Relaxed structures: amorphous Sb29Ge18Te53

A learned potential made each cell by melting and quenching, and DFT then relaxed it at 0 K.

A cell of the glass, with its volume free (Ge18Sb28Te52), relaxed in r2SCAN+rVV10:
98
Lattice="14.9117 0 0 0 14.9117 0 0 0 14.9117" pbc="T T T"
Sb 4.028 7.839 0.219
Te 7.18 10.589 0.257
Ge 8.74 12.869 0.361
Te 2.103 10.864 0.813
Te 6.564 0.222 1.019
Sb 2.342 5.715 1.149
Sb 2.532 1.639 1.223
Sb 10.541 6.077 1.347
Te 7.325 6.349 1.418
Te 10.062 2.752 1.725
Ge 8.049 8.851 1.967
Te 10.674 8.871 2.04
Sb 4.149 14.327 2.237
Ge 12.851 2.843 2.349
Te 13.246 5.637 2.409
Te 4.282 4.105 2.462
Ge 4.191 9.602 2.461
Ge 11.98 11.868 2.592
Te 13.739 13.949 2.705
Te 9.432 13.109 2.958
Te 14.144 9.774 3.353
Sb 8.169 0.803 3.57
Te 2.34 7.81 3.573
Sb 0.706 12.143 3.888
Sb 1.146 2.989 4.058
Ge 6.871 6.356 4.153
Te 6.866 9.072 4.275
Te 9.645 5.448 4.674
Ge 4.212 6.203 4.711
Te 2.448 0.666 5.028
Te 6.159 2.953 5.245
Sb 12.475 6.057 5.206
Sb 11.899 9.011 5.183
Te 3.584 11.306 5.212
Te 6.744 13.812 5.528
Sb 12.677 14.73 5.636
Te 10.223 1.546 5.695
Ge 2.378 4.742 5.719
Te 13.857 2.754 5.863
Te 10.803 12.399 6.248
Ge 2.001 9.113 6.336
Ge 4.926 0.915 6.431
Te 0.088 12.891 6.556
Te 0.497 6.354 6.832
Ge 9.442 6.277 7.177
Te 4.09 7.578 7.204
Te 9.458 8.871 7.262
Sb 9.015 14.416 7.269
Ge 7.834 2.874 7.437
Te 13.492 9.322 7.583
Sb 6.016 9.695 7.798
Te 3.143 3.501 7.923
Sb 0.496 1.427 7.98
Sb 4.035 11.8 7.956
Te 11.673 5.494 8.301
Ge 12.924 12.131 8.298
Te 7.318 5.414 8.48
Te 12.803 0.147 8.552
Te 6.046 1.587 9.106
Te 2.089 10.179 9.183
Te 7.925 11.819 9.187
Sb 1.453 5.331 9.333
Sb 11.522 8.346 9.378
Te 10.099 2.408 9.807
Ge 0.238 12.095 9.901
Te 14.488 3.321 9.964
Te 1.968 14.225 9.978
Ge 5.829 9.085 10.424
Sb 5.826 13.383 10.413
Ge 9.237 4.925 10.54
Te 11.41 11.151 10.77
Te 4.08 7.214 10.9
Te 14.223 7.9 10.92
Ge 7.889 1.713 10.98
Te 8.088 8.164 11.42
Sb 8.726 10.919 11.808
Te 12.827 0.029 11.939
Te 5.051 11.077 11.997
Sb 1.418 1.046 12.142
Te 7.872 14.334 12.264
Te 4.3 0.714 12.383
Te 0.019 11.675 12.517
Sb 11.924 2.681 12.565
Te 7.6 3.76 12.556
Ge 13.002 9.807 12.679
Sb 13.986 5.95 13.038
Sb 5.387 6.2 13.156
Te 3.04 4.54 13.299
Te 11.177 6.19 13.407
Sb 2.014 9.112 13.411
Sb 9.926 1.318 14.198
Sb 3.62 13.058 14.535
Sb 4.83 2.48 14.575
Te 1.142 14.427 14.583
Sb 12.31 14.654 14.715
Te 13.945 2.849 14.796
Te 11.417 11.921 14.759
Te 14.772 7.94 14.895

A cell of the glass, with its volume free (Ge18Sb30Te54), relaxed in r2SCAN+rVV10:
102
Lattice="15.1517 0 0 0 15.1517 0 0 0 15.1517" pbc="T T T"
Te 10.8 14.824 0.099
Te 5.955 4.934 0.596
Sb 1.772 5.355 0.817
Te 2.505 8.079 0.808
Sb 5.562 11.02 1.036
Te 2.176 13.597 1.002
Te 6.539 13.671 1.154
Te 11.946 3.72 1.283
Te 11.713 9.059 1.499
Ge 14.101 10.218 1.463
Ge 12.931 1.164 1.809
Te 13.515 12.772 1.959
Sb 10.452 11.479 2.237
Te 7.942 2.192 2.321
Te 8.688 6.178 2.574
Te 7.893 10.161 2.835
Sb 3.329 11.778 2.919
Ge 1.889 0.016 3.048
Te 3.403 4.455 2.993
Te 14.367 6.582 3.042
Sb 0.75 8.886 3.071
Sb 9.261 14.918 3.113
Te 0.139 2.002 3.199
Sb 10.097 3.788 3.428
Ge 5.097 13.733 3.394
Te 4.206 0.987 3.783
Te 11.622 0.848 4.192
Sb 10.112 8.186 4.437
Sb 4.592 6.568 4.487
Sb 13.668 13.072 4.789
Sb 0.842 4.994 5
Te 1.389 13.65 5.134
Te 4.847 10.09 5.434
Te 14.144 10.367 5.446
Ge 6.478 13.402 5.418
Te 10.561 12.415 5.5
Te 7.942 0.386 5.697
Sb 7.799 11.087 5.756
Ge 15.029 1.101 5.878
Te 11.727 6.335 5.877
Te 2.301 7.13 6.107
Sb 8.253 4.941 6.249
Ge 11.573 10.04 6.194
Te 13.086 3.292 6.279
Te 7.955 7.782 6.314
Te 5.406 4.614 6.482
Te 1.996 2.518 6.814
Te 4.706 13.895 7.283
Sb 3.335 11.408 7.387
Sb 0.046 4.386 7.866
Te 11.026 2.401 7.981
Sb 9.686 14.427 8.035
Ge 14.29 8.53 8.219
Sb 13.401 15.001 8.413
Sb 10.646 6.978 8.464
Te 8.444 11.883 8.597
Te 0.349 13.073 8.733
Ge 4.712 6.122 8.858
Te 12.122 10.175 8.904
Sb 9.02 4.631 9.016
Te 5.074 10.361 9.434
Te 7.645 0.641 9.515
Te 13.228 6.363 9.64
Te 7.244 7.097 9.637
Ge 6.211 13.046 9.709
Sb 14.062 2.132 10.107
Te 0.776 9.347 10.207
Te 5.213 3.882 10.331
Te 11.641 13.828 10.343
Ge 14.102 11.414 10.398
Sb 1.77 2.251 10.645
Te 3.997 14.818 10.986
Sb 2.19 12.762 11.36
Te 1.238 4.922 11.455
Ge 13.042 8.263 11.73
Ge 8.897 0.067 11.829
Ge 6.223 5.862 11.751
Te 10.492 7.133 11.904
Te 10.541 2.506 11.992
Sb 9.127 9.617 11.981
Te 4.079 7.369 12.238
Sb 12.801 0.724 12.34
Ge 13.831 4.594 12.299
Sb 5.511 9.874 12.296
Te 7.229 12.617 12.269
Ge 1.382 1.423 13.144
Te 11.224 11.217 13.064
Te 0.378 14.145 13.09
Te 6.94 1.32 13.295
Ge 1.115 8.419 13.456
Ge 5.267 14.183 13.524
Sb 7.886 4.775 13.719
Te 3.569 11.314 13.752
Te 13.989 6.843 13.909
Sb 3.757 4.47 13.971
Te 14.404 2.583 14.188
Te 14.895 10.611 14.18
Te 7.811 8.77 14.367
Sb 9.371 2.267 14.665
Sb 9.341 12.415 14.782
Te 3.265 1.769 14.923
Sb 9.751 6.636 14.892

A cell of the glass, with its volume free (Ge18Sb28Te52), relaxed in r2SCAN+rVV10:
98
Lattice="14.8354 0 0 0 14.8354 0 0 0 14.8354" pbc="T T T"
Ge 3.881 12.078 0.149
Te 7.419 12.392 0.089
Ge 12.524 3.24 0.296
Ge 11.051 0.822 0.357
Sb 0.52 14.121 0.826
Te 3.194 0.261 1.11
Sb 6.852 4.127 1.051
Ge 6.49 14.71 1.297
Te 14.781 2.377 1.549
Sb 0.988 5.675 2.15
Te 9.073 0.273 2.19
Te 3.502 4.246 2.19
Te 1.973 8.331 2.23
Ge 12.389 9.846 2.317
Te 10.177 11.25 2.566
Sb 8.7 8.362 2.68
Te 11.569 3.973 2.8
Sb 6.22 9.942 2.821
Sb 4.696 7.41 2.917
Ge 9.021 2.892 2.962
Te 12.29 7.409 3.108
Te 7.389 5.808 3.309
Te 14.452 11.108 3.526
Ge 13.78 2.853 3.941
Te 5.62 1.603 4.098
Te 3.431 11.811 4.082
Te 1.632 0.529 4.453
Te 12.198 14.482 4.615
Sb 3.082 3.034 4.713
Te 0.391 4.932 4.912
Sb 0.188 8.731 5.032
Te 9.435 2.492 5.612
Sb 8.797 8.283 5.581
Sb 6.332 9.872 5.697
Sb 10.964 10.285 5.664
Ge 13.069 12.225 5.672
Te 7.266 12.976 5.659
Sb 4.493 13.953 5.718
Te 4.209 7.679 5.753
Ge 14.118 1.21 5.887
Sb 10.65 5.427 6.22
Sb 2.506 10.168 6.233
Ge 6.888 2.018 6.561
Te 6.654 4.788 6.69
Ge 10.232 14.509 6.699
Ge 13.09 9.33 6.969
Sb 0.618 12.546 7.241
Te 12.772 3.756 7.251
Te 3.424 2.11 7.768
Te 10.422 11.919 7.874
Ge 8.817 5.312 8.191
Te 12.176 7.207 8.231
Sb 7.176 12.243 8.437
Te 4.222 12.325 8.394
Sb 4.443 4.63 8.568
Ge 14.271 10.647 8.737
Te 11.934 0.081 8.842
Te 1.315 8.792 9.072
Te 8.195 7.691 9.176
Te 1.009 14.392 9.347
Te 7.308 0.048 9.38
Ge 11.687 2.644 9.364
Te 1.345 5.072 9.581
Sb 3.971 0.014 9.73
Te 9.166 3.372 9.897
Ge 10.596 8.747 9.925
Te 4.824 8.493 10.488
Sb 14.581 7.082 10.819
Te 5.546 3.65 10.931
Sb 0.715 2.712 11.115
Te 13.623 10.955 11.248
Te 9.683 11.889 11.44
Te 12.876 3.554 11.548
Ge 2.73 9.704 11.739
Te 11.017 6.747 11.832
Sb 11.921 13.648 11.79
Ge 1.327 12.251 11.889
Sb 3.609 5.56 12.151
Sb 8.226 6.193 12.339
Sb 6.354 10.082 12.336
Sb 7.756 13.967 12.346
Te 4.388 12.932 12.4
Te 9.998 1 12.648
Te 0.249 0.034 12.908
Te 1.391 7.757 13.011
Sb 3.605 0.807 13.213
Te 1.921 3.635 13.543
Te 6.342 1.513 13.875
Te 8.224 8.549 13.975
Te 13.825 5.554 14.249
Te 4.298 9.472 14.154
Te 9.244 4.39 14.368
Te 5.391 6.13 14.374
Sb 10.055 11.142 14.463
Te 12.819 9.535 14.563
Te 1.228 11.5 14.615
Te 12.133 13.182 14.742
Sb 11.435 7.052 14.815

A cell of the glass, with its volume free (Ge18Sb30Te54), relaxed in r2SCAN+rVV10:
102
Lattice="15.0976 0 0 0 15.0976 0 0 0 15.0976" pbc="T T T"
Ge 10.072 7.879 0.062
Te 4.992 8.624 0.124
Ge 2.563 14.737 0.426
Sb 2.299 2.455 0.634
Te 5.191 14.599 0.65
Sb 10.195 3.232 0.727
Sb 5.286 5.941 0.757
Sb 14.107 1.748 0.915
Sb 8.59 13.319 1.057
Sb 1.976 12.147 1.394
Sb 14.22 5.97 1.48
Sb 2.498 5.594 1.584
Te 11.489 0.658 1.808
Sb 2.483 8.64 1.798
Te 8.444 9.467 1.848
Sb 13.234 9.621 2.141
Te 11.601 7.064 2.176
Te 7.925 3.157 2.47
Sb 10.304 11.501 2.507
Te 14.57 12.682 2.678
Sb 4.353 2.034 2.823
Te 14.342 3.716 3.173
Te 15.035 8.009 3.624
Te 6.419 12.193 3.714
Te 1.956 0.837 3.778
Sb 8.825 0.808 3.755
Ge 11.009 4.349 3.853
Te 3.981 4.536 4.039
Te 4.18 8.368 4.133
Ge 12.884 1.006 4.677
Te 8.808 5.704 4.723
Sb 8.954 12.678 4.806
Te 6.154 0.797 5.118
Ge 1.662 3.326 5.245
Te 2.792 12.369 5.304
Ge 14.86 12.952 5.363
Te 10.597 2.19 5.537
Te 11.515 9.22 5.612
Te 12.655 5.39 5.743
Ge 2.039 8.553 5.848
Te 12.293 13.64 5.763
Sb 5.271 10.715 5.871
Te 7.47 8.794 6.021
Ge 3.332 14.868 6.086
Ge 10.594 6.84 6.285
Ge 9.381 10.492 6.327
Te 1.307 6.013 6.535
Ge 0.842 14.935 6.754
Te 14.432 2.039 6.85
Te 14.597 10.715 6.894
Te 5.728 6.076 7.43
Te 3.229 2.642 7.521
Sb 7.732 4.098 7.732
Sb 6.222 1.526 7.875
Ge 3.306 5.18 8.124
Te 3.525 8.958 8.081
Te 8.488 14.822 8.065
Sb 1.977 11.412 8.286
Sb 6.425 12.349 8.338
Ge 13.027 12.669 8.505
Te 4.182 13.931 8.775
Sb 14.263 4.959 8.937
Te 10.279 6.647 8.892
Te 9.582 10.918 8.968
Sb 10.084 2.02 9.108
Te 0.264 13.93 9.136
Sb 7.857 8.631 9.405
Sb 12.129 9.111 9.594
Te 11.478 14.866 10.172
Ge 2.659 6.226 10.331
Ge 0.705 10.059 10.372
Te 5.871 10.585 10.447
Te 7.823 3.29 10.513
Te 1.238 3.8 10.525
Te 14.6 7.594 10.498
Te 12.268 3.68 10.635
Sb 13.818 1.21 10.871
Te 13.578 11.334 11.063
Te 5.203 5.802 11.19
Te 6.368 14.931 11.926
Ge 10.894 9.037 12.008
Sb 4.345 12.912 11.979
Te 8.545 13.237 12.097
Sb 9.72 5.622 12.19
Sb 8.366 8.221 12.235
Te 2.281 10.124 12.508
Te 2.058 14.413 12.885
Te 12.11 6.974 13.117
Ge 0.84 3.62 13.331
Te 13.696 0.083 13.465
Te 4.04 2.606 13.465
Ge 4.224 5.207 13.511
Te 8.912 1.818 13.73
Te 1.744 6.163 13.698
Te 11.069 11.083 13.678
Sb 0.478 11.796 13.984
Sb 10.345 14.541 14.135
Sb 8.159 11.15 14.307
Te 13.314 3.937 14.392
Te 5.013 12.041 14.7
Te 8.509 5.582 14.824
Te 14.623 9.118 14.843

A cell of the glass, with its volume free (Ge18Sb28Te52), relaxed in r2SCAN+rVV10:
98
Lattice="14.7565 0 0 0 14.7565 0 0 0 14.7565" pbc="T T T"
Sb 2.297 13.372 0.451
Sb 9.856 0.46 0.578
Te 2.984 5.567 0.841
Te 0.086 8.818 0.755
Sb 5.44 1.463 1.076
Te 7.986 4.83 1.11
Te 10.304 8.778 1.132
Te 11.766 4.761 1.678
Te 9.552 12.685 1.845
Te 4.676 12.612 1.902
Te 6.149 7.989 1.962
Sb 14.122 2.852 2.062
Sb 2.315 10.044 2.143
Te 13.955 11.833 2.68
Te 1.674 0.966 2.844
Ge 8.593 8.296 3.033
Te 8.341 1.77 3.063
Te 4.735 4.183 3.345
Sb 2.857 7.676 3.67
Te 0.509 4.888 3.782
Sb 7.406 13.931 3.8
Te 12.115 0.483 3.883
Te 12.252 8.136 4.239
Ge 11.168 12.644 4.179
Sb 5.27 9.101 4.49
Te 8.564 10.418 4.514
Te 9.287 6.371 4.64
Sb 2.461 2.952 4.746
Ge 13.906 10.117 4.719
Sb 14.571 13.923 4.675
Sb 6.658 3.046 5.13
Te 5.141 0.653 5.301
Te 2.697 12.656 5.604
Sb 6.208 6.692 5.847
Te 1.223 8.766 5.871
Te 11.841 3.995 6.021
Ge 10.41 1.296 6.055
Sb 13.642 6.364 6.062
Te 9.094 13.643 6.063
Ge 9.616 8.67 6.46
Te 13.192 11.84 6.571
Sb 3.462 6.302 6.837
Ge 3.592 10.395 6.84
Te 0.583 1.398 6.873
Te 5.959 12.04 7.164
Te 4.31 3.682 7.589
Ge 6.178 14.703 7.886
Te 8.168 2.603 7.984
Sb 10.003 4.921 7.979
Te 7.408 8.007 8.01
Sb 1.609 13.62 8.057
Te 11.683 0.134 8.174
Te 12.037 7.562 8.327
Te 9.89 11.082 8.546
Ge 13.212 2.397 8.602
Te 0.436 5.092 8.834
Sb 14.679 9.863 8.787
Ge 2.16 2.546 9.202
Te 2.59 10.825 9.323
Ge 7.417 11.6 9.318
Te 3.791 0.161 9.358
Te 4.003 7.243 9.5
Ge 9.736 1.224 9.832
Ge 5.27 4.903 9.893
Te 11.198 3.663 10.341
Te 13.658 12.157 10.289
Ge 13.154 6.084 10.364
Sb 10.297 9.047 10.487
Te 7.504 13.903 10.552
Te 14.581 1.228 10.749
Ge 7.648 5.458 10.804
Ge 1.938 5.997 10.983
Sb 6.208 9.921 11.051
Te 14.585 8.459 11.365
Te 3.475 3.716 11.518
Ge 12.539 10.198 11.649
Sb 5.037 12.503 12.041
Te 7.617 3.073 12.168
Te 5.983 6.767 12.488
Te 10.721 14.706 12.462
Te 10.227 6.428 12.624
Te 8.591 10.2 12.62
Sb 12.779 2.163 12.729
Ge 13.056 13.366 12.821
Te 14.314 5.003 13.083
Te 2.417 11.379 13.118
Te 3.643 0.604 13.72
Sb 1.982 7.502 13.815
Sb 9.862 3.843 14.029
Te 12.103 11.178 14.013
Te 7.263 0.136 14.11
Ge 8.307 7.806 14.133
Sb 5.753 4.072 14.199
Sb 6.48 12.044 14.562
Te 14.017 0.377 14.714
Sb 1.296 3.413 14.652
Sb 12.462 6.842 14.684
Sb 4.043 9.447 14.656

A cell of the glass, with its volume free (Ge18Sb30Te54), relaxed in r2SCAN+rVV10:
102
Lattice="15.1298 0 0 0 15.1298 0 0 0 15.1298" pbc="T T T"
Te 7.252 1.228 0.387
Te 1.825 4.599 0.603
Te 3.888 8.337 0.557
Sb 1.926 12.725 0.776
Te 14.617 7.435 1.645
Sb 9.734 7.969 1.618
Te 14.337 13.427 1.608
Sb 9.779 1.497 1.666
Sb 4.275 5.746 1.737
Te 10.862 10.646 1.722
Sb 13.743 10.39 1.75
Sb 5.868 10.807 1.82
Te 9.167 4.556 2.283
Te 12.935 1.634 2.489
Sb 1.948 9.198 2.694
Te 7.778 12.735 2.685
Sb 12.052 4.517 2.966
Ge 6.286 0.094 3.12
Te 1.707 1.594 3.277
Te 5.57 2.976 3.318
Te 7.277 8.122 3.256
Ge 2.855 13.639 3.339
Te 3.953 11.139 3.917
Te 11.463 7.469 3.967
Te 11.486 13.406 4.341
Sb 0.326 13.411 4.437
Te 14.657 10.623 4.479
Sb 9.555 11.341 4.503
Te 3.199 7.483 4.59
Te 8.482 0.725 4.67
Te 14.894 4.847 4.65
Ge 8.868 4.683 4.916
Ge 3.686 1.945 4.967
Te 4.485 14.498 5.317
Ge 7.166 2.891 5.424
Sb 8.941 7.357 5.442
Sb 14.975 1.964 5.478
Te 11.225 3.607 5.554
Ge 1.764 5.938 6.26
Sb 13.079 6.015 6.623
Sb 6.748 9.843 6.682
Ge 3.427 3.711 6.845
Te 6.055 6.732 6.809
Te 8.156 12.582 6.91
Sb 11.507 13.295 7.142
Te 0.116 7.958 7.223
Te 11.365 10.103 7.184
Te 1.39 13.192 7.31
Ge 5.707 2.708 7.516
Te 1.564 1.974 7.687
Te 13.002 0.724 7.805
Ge 14.013 13.452 8.028
Te 5.98 0.23 8.342
Te 4.822 11.058 8.454
Sb 8.862 10.418 8.647
Te 9.897 6.855 8.725
Te 13.65 4.361 8.846
Ge 13.625 10.088 8.795
Ge 2.057 10.897 8.798
Ge 7.37 6.148 9
Sb 3.893 7.728 9.036
Te 9.618 2.723 9.102
Ge 7.184 3.689 9.246
Te 2.96 5.083 9.629
Sb 15.065 6.613 10.004
Sb 10.822 4.848 10.55
Te 13.65 12.35 10.454
Te 2.914 12.731 10.633
Ge 10.978 13.061 10.63
Te 12.877 8.403 10.746
Te 6.173 7.655 10.76
Sb 4.973 0.532 11.002
Te 2.158 8.702 11.198
Te 6.864 11.646 11.358
Te 11.83 0.477 11.513
Te 6.459 2.928 11.645
Sb 7.549 14.4 11.632
Te 1.133 2.503 11.753
Sb 0.717 14.884 12.332
Te 8.622 5.507 12.367
Sb 4.376 5.254 12.465
Sb 9.826 8.081 12.52
Sb 3.553 10.869 12.686
Te 14.657 5.414 12.768
Te 10.912 11.5 12.876
Ge 9.703 1 13.172
Ge 8.349 11.492 13.532
Ge 2.867 3.322 13.567
Sb 2.08 6.851 13.677
Te 0.897 11.138 13.722
Sb 13.297 14.656 13.78
Sb 14.27 8.04 13.905
Te 4.117 1.213 14.429
Te 10.947 3.146 14.379
Te 11.586 7.028 14.445
Te 7.809 9.029 14.396
Ge 7.647 13.885 14.372
Sb 13.596 2.194 14.933
Te 6.12 5.08 14.867
Sb 1.528 0.285 15.005
Te 5.004 12.785 14.989
Te 10.385 14.297 15.087
